Relaxed structures: P63/mcm Hf5Si3(0001) on Im-3m W(111)

1 cell of Hf5Si3(0001) on 3 of W(111), with [2-1-10] along [1-21]; the film is strained by −1.4% and −1.4% in the plane and +0.7% along its normal. The learned potential PET-MAD placed the film on the substrate, for up to three pairs of terminations. DFT then relaxed up to 6 Å on each side of the interface, with the rest of the substrate held and the rest of the film rigid, and the same atoms of each slab alone.

The interface (25 Hf, 15 Si and 39 W atoms), relaxed in r2SCAN+rVV10:
79
Lattice="0 7.7376 0 -6.7009 -3.8688 0 0 0 38.4" pbc="T T F"
W -4.463 -0.004 7.197
W -6.696 3.865 7.197
W -2.229 3.865 7.197
W -6.694 1.286 7.927
W -2.227 1.286 7.927
W -4.461 5.154 7.927
W -6.697 -1.295 8.715
W -4.463 2.573 8.715
W -2.229 6.442 8.715
W -4.463 -0.002 9.684
W -6.697 3.867 9.684
W -2.23 3.867 9.684
W -6.698 1.288 10.6
W -2.231 1.288 10.6
W -4.464 5.157 10.6
W -6.699 -1.29 11.51
W -4.465 2.579 11.51
W -2.232 6.447 11.51
W -4.467 0 12.433
W 0 0 12.433
W -2.234 3.869 12.433
W -4.468 -2.579 13.355
W -2.234 1.29 13.355
W -0.001 5.159 13.358
W -2.235 -1.289 14.248
W -4.467 2.58 14.248
W -0.001 2.579 14.248
W -4.471 0.003 15.16
W -2.232 3.871 15.16
W -0.001 7.735 15.16
W -4.469 -2.579 16.057
W -2.235 1.291 16.057
W -0.002 5.16 16.072
W -4.474 2.578 16.998
W -0.003 2.586 16.998
W -2.232 6.447 16.999
W -4.568 0.059 17.872
W -2.136 3.928 17.875
W -0.002 7.624 17.875
Hf -4.472 -2.578 18.878
Hf -2.237 1.293 18.878
Hf -5.015 2.27 20.172
Hf -0.006 3.208 20.172
Hf -1.699 6.139 20.175
Si -4.067 -0.231 20.398
Si -0.005 0.476 20.399
Si -2.648 3.636 20.399
Hf -4.473 -2.575 21.703
Hf -2.24 1.292 21.704
Si -2.633 -1.059 23.052
Hf -5.036 0.328 23.052
Si -0.007 2.127 23.052
Si -4.079 2.811 23.052
Hf -1.676 4.197 23.055
Hf -0.005 7.09 23.055
Hf -4.475 -2.574 24.431
Hf -2.241 1.293 24.433
Si -4.085 -0.221 25.806
Si -0.005 0.452 25.806
Hf -5.023 2.266 25.807
Hf -0.006 3.215 25.805
Si -2.63 3.65 25.806
Hf -1.694 6.136 25.806
Hf -4.473 -2.574 27.196
Hf -2.243 1.292 27.196
Hf -5.023 0.32 28.513
Hf -1.698 4.189 28.516
Hf -0.007 7.116 28.517
Si -2.637 -1.055 28.575
Si -0.009 2.128 28.567
Si -4.081 2.811 28.571
Hf -4.478 -2.574 30.071
Hf -2.239 1.297 30.071
Si -4.09 -0.215 31.22
Si -0.008 0.448 31.234
Hf -5.072 2.243 31.164
Hf -0.005 3.282 31.158
Si -2.621 3.656 31.23
Hf -1.639 6.106 31.162

The strained slab of P63/mcm Hf5Si3(0001) alone (25 Hf and 15 Si atoms), relaxed in r2SCAN+rVV10:
40
Lattice="0 7.7376 0 -6.7009 -3.8688 0 0 0 25.6" pbc="T T F"
Hf -4.464 -2.575 6.643
Hf -2.243 1.286 6.643
Si -4.049 -0.243 7.924
Si -0.005 0.493 7.912
Si -2.662 3.626 7.92
Hf -5.04 2.254 8.207
Hf -0.005 3.237 8.21
Hf -1.666 6.12 8.206
Hf -4.475 -2.576 9.389
Hf -2.239 1.292 9.389
Si -2.628 -1.063 10.81
Hf -5.025 0.321 10.827
Si -0.007 2.132 10.812
Si -4.084 2.807 10.811
Hf -1.69 4.189 10.829
Hf -0.006 7.104 10.829
Hf -4.474 -2.576 12.173
Hf -2.241 1.291 12.174
Si -4.085 -0.223 13.547
Si -0.005 0.45 13.547
Hf -5.022 2.264 13.548
Hf -0.006 3.213 13.546
Si -2.629 3.648 13.547
Hf -1.694 6.134 13.547
Hf -4.473 -2.576 14.937
Hf -2.242 1.29 14.937
Si -2.637 -1.057 16.316
Hf -5.022 0.318 16.254
Si -0.008 2.126 16.308
Si -4.081 2.809 16.312
Hf -1.698 4.187 16.257
Hf -0.007 7.114 16.258
Hf -4.478 -2.576 17.812
Hf -2.238 1.295 17.812
Hf -5.072 2.241 18.905
Hf -0.005 3.28 18.899
Hf -1.639 6.105 18.903
Si -4.09 -0.217 18.962
Si -0.007 0.446 18.975
Si -2.621 3.654 18.971

The interface (25 Hf, 15 Si and 39 W atoms), relaxed in r2SCAN+rVV10:
79
Lattice="0 7.7376 0 -6.7009 -3.8688 0 0 0 38.4" pbc="T T F"
W -4.463 -0.004 6.911
W -6.696 3.865 6.911
W -2.229 3.865 6.911
W -6.694 1.286 7.641
W -2.227 1.286 7.641
W -4.461 5.154 7.641
W -6.697 -1.295 8.428
W -4.463 2.573 8.428
W -2.229 6.442 8.428
W -4.463 -0.002 9.398
W -6.697 3.867 9.398
W -2.23 3.867 9.398
W -6.698 1.288 10.314
W -2.231 1.288 10.314
W -4.464 5.157 10.314
W -6.699 -1.29 11.224
W -4.465 2.579 11.224
W -2.232 6.447 11.224
W -4.467 0 12.147
W 0 0 12.147
W -2.234 3.869 12.147
W -4.465 -2.578 13.076
W -2.237 1.292 13.076
W 0 5.156 13.076
W -2.242 -1.293 13.956
W -4.461 2.576 13.957
W -0.001 2.589 13.956
W -0.001 0.001 14.79
W -4.466 0 14.918
W -2.233 3.869 14.918
W -4.438 -2.561 15.813
W -2.264 1.307 15.813
W -0.001 5.125 15.813
W -2.234 -1.29 16.696
W -4.466 2.579 16.697
W 0 2.58 16.696
W 0 0 17.276
W -4.469 0.002 17.695
W -2.236 3.869 17.696
Hf -4.932 -2.845 19.059
Hf -1.772 1.024 19.056
Hf -0.001 5.694 19.059
Si -2.636 -1.52 19.18
Si -4.067 2.348 19.184
Si -0.002 3.043 19.181
Hf -4.468 0 20.45
Hf -2.234 3.87 20.451
Hf -1.67 -0.964 21.848
Hf 0 1.929 21.848
Si -4.071 -2.351 21.859
Si -2.63 1.519 21.857
Hf -5.031 2.905 21.852
Si 0 4.702 21.858
Hf -4.468 0 23.232
Hf -2.233 3.87 23.232
Hf -5.016 -2.896 24.62
Si -2.623 -1.512 24.619
Si -6.699 -0.841 24.619
Hf -1.687 0.974 24.619
Si -4.078 2.355 24.619
Hf 0 5.791 24.618
Hf -4.466 0.002 25.993
Hf -2.235 3.869 25.993
Si -4.08 -2.355 27.358
Hf -6.7 -1.913 27.364
Hf -1.692 -0.975 27.363
Si -2.62 1.515 27.358
Hf -5.011 2.892 27.362
Si -0.001 4.712 27.355
Hf -4.467 0.004 28.786
Hf -2.232 3.87 28.786
Hf -5.037 -2.904 29.987
Hf -1.661 0.964 29.986
Hf -6.698 1.954 29.984
Si -2.663 -1.534 30.202
Si -6.699 -0.787 30.201
Si -4.033 2.334 30.2
Hf -4.465 0.006 31.541
Hf -2.232 3.874 31.541

The strained slab of P63/mcm Hf5Si3(0001) alone (25 Hf and 15 Si atoms), relaxed in r2SCAN+rVV10:
40
Lattice="0 7.7376 0 -6.7009 -3.8688 0 0 0 25.6" pbc="T T F"
Si -6.699 -0.879 6.536
Si -4.11 2.373 6.547
Si -2.588 6.242 6.537
Hf -5.014 -2.896 6.726
Hf -1.683 0.972 6.725
Hf -6.7 1.923 6.727
Hf -4.466 -0.004 7.743
Hf -2.228 3.87 7.743
Hf -6.698 -1.923 9.335
Si -6.698 0.824 9.284
Si -2.634 1.521 9.28
Hf -5.015 2.896 9.34
Si -4.061 5.389 9.284
Hf -1.683 6.764 9.335
Hf -4.465 0 10.652
Hf -2.232 3.867 10.653
Si -2.62 -1.514 12.053
Si -6.697 -0.843 12.054
Hf -1.684 0.973 12.054
Hf -6.698 1.92 12.052
Si -4.076 2.353 12.054
Hf -5.013 4.84 12.055
Hf -4.464 0 13.427
Hf -2.232 3.868 13.428
Hf -6.697 -1.914 14.798
Si -6.699 0.841 14.789
Si -2.617 1.513 14.793
Hf -5.008 2.891 14.797
Si -4.077 5.381 14.793
Hf -1.69 6.761 14.797
Hf -4.464 0.002 16.221
Hf -2.23 3.869 16.221
Hf -5.034 -2.906 17.421
Hf -1.659 0.962 17.42
Hf -6.696 1.952 17.418
Si -2.66 -1.536 17.637
Si -6.697 -0.789 17.636
Si -4.03 2.332 17.635
Hf -4.463 0.005 18.975
Hf -2.23 3.873 18.976

The interface (25 Hf, 15 Si and 39 W atoms), relaxed in r2SCAN+rVV10:
79
Lattice="0 7.7376 0 -6.7009 -3.8688 0 0 0 38.4" pbc="T T F"
W -4.463 -0.004 6.577
W -6.696 3.865 6.577
W -2.229 3.865 6.577
W -6.694 1.286 7.307
W -2.227 1.286 7.307
W -4.461 5.154 7.307
W -6.697 -1.295 8.094
W -4.463 2.573 8.094
W -2.229 6.442 8.094
W -4.463 -0.002 9.064
W -6.697 3.867 9.064
W -2.23 3.867 9.064
W -6.698 1.288 9.98
W -2.231 1.288 9.98
W -4.464 5.157 9.98
W -6.699 -1.29 10.89
W -4.465 2.579 10.89
W -2.232 6.447 10.89
W -4.467 0 11.813
W 0 0 11.813
W -2.234 3.869 11.813
W -4.467 -2.579 12.724
W -2.234 1.289 12.745
W 0.001 5.159 12.734
W -2.233 -1.284 13.628
W -4.464 2.577 13.628
W -0.006 2.579 13.627
W -4.471 0.008 14.541
W -2.224 3.869 14.54
W -0.005 7.731 14.54
W -4.467 -2.578 15.4
W -0.001 5.161 15.444
W -2.232 1.29 15.503
W -2.241 -1.27 16.358
W -4.447 2.58 16.357
W -0.011 2.562 16.357
W -4.534 0.099 17.22
W -2.122 3.877 17.219
W -0.051 7.637 17.223
Hf -4.469 -2.574 18.164
Hf -2.214 -0.675 19.383
Hf -3.957 2.265 19.386
Hf -0.537 2.304 19.386
Si -4.828 -0.27 19.696
Si -6.284 3.704 19.697
Si -2.296 4.326 19.692
Hf -0.003 5.165 20.705
Hf -4.468 -2.572 20.971
Si -6.316 -1.026 22.237
Si -4.887 2.795 22.237
Si -2.208 5.992 22.236
Hf -3.898 0.331 22.28
Hf -0.568 0.341 22.278
Hf -2.243 3.221 22.278
Hf -0.004 5.166 23.607
Hf -4.47 -2.569 23.656
Hf -2.237 -0.649 25.015
Si -4.86 -0.214 25.017
Hf -3.924 2.272 25.017
Hf -0.552 2.271 25.018
Si -6.315 3.652 25.017
Si -2.236 4.325 25.017
Hf -4.473 -2.572 26.387
Hf -0.003 5.169 26.406
Si -6.326 -1.041 27.765
Hf -3.93 0.32 27.76
Hf -0.546 0.325 27.755
Si -4.872 2.8 27.771
Hf -2.241 3.255 27.76
Si -2.221 6.007 27.764
Hf -4.47 -2.567 29.118
Hf -0.007 5.169 29.308
Hf -2.235 -0.581 30.349
Hf -3.872 2.242 30.355
Hf -0.602 2.247 30.354
Si -4.883 -0.27 30.548
Si -6.25 3.663 30.541
Si -2.276 4.38 30.553
Hf -4.475 -2.565 31.866

The strained slab of P63/mcm Hf5Si3(0001) alone (25 Hf and 15 Si atoms), relaxed in r2SCAN+rVV10:
40
Lattice="0 7.7376 0 -6.7009 -3.8688 0 0 0 26.88" pbc="T T F"
Hf -4.472 -2.57 6.592
Si -4.862 -0.245 7.835
Si -6.284 3.666 7.841
Si -2.261 4.344 7.829
Hf -2.237 -0.617 8.117
Hf -3.898 2.259 8.111
Hf -0.57 2.259 8.117
Hf -0.005 5.165 9.106
Hf -4.465 -2.568 9.319
Si -6.317 -1.031 10.677
Hf -3.922 0.319 10.703
Hf -0.542 0.329 10.705
Si -4.877 2.799 10.675
Hf -2.241 3.251 10.703
Si -2.212 6.001 10.68
Hf -0.001 5.167 12.047
Hf -4.47 -2.569 12.058
Hf -2.235 -0.648 13.439
Si -4.858 -0.213 13.44
Hf -3.922 2.273 13.44
Hf -0.55 2.272 13.441
Si -6.314 3.653 13.44
Si -2.234 4.326 13.441
Hf -4.471 -2.571 14.811
Hf -0.002 5.17 14.829
Si -6.324 -1.04 16.188
Hf -3.929 0.321 16.183
Hf -0.544 0.326 16.178
Si -4.87 2.801 16.195
Hf -2.24 3.256 16.183
Si -2.22 6.008 16.187
Hf -4.469 -2.566 17.542
Hf -0.006 5.17 17.731
Hf -2.233 -0.58 18.773
Hf -3.871 2.243 18.779
Hf -0.601 2.248 18.777
Si -4.881 -0.269 18.972
Si -6.248 3.664 18.965
Si -2.275 4.381 18.977
Hf -4.473 -2.564 20.289
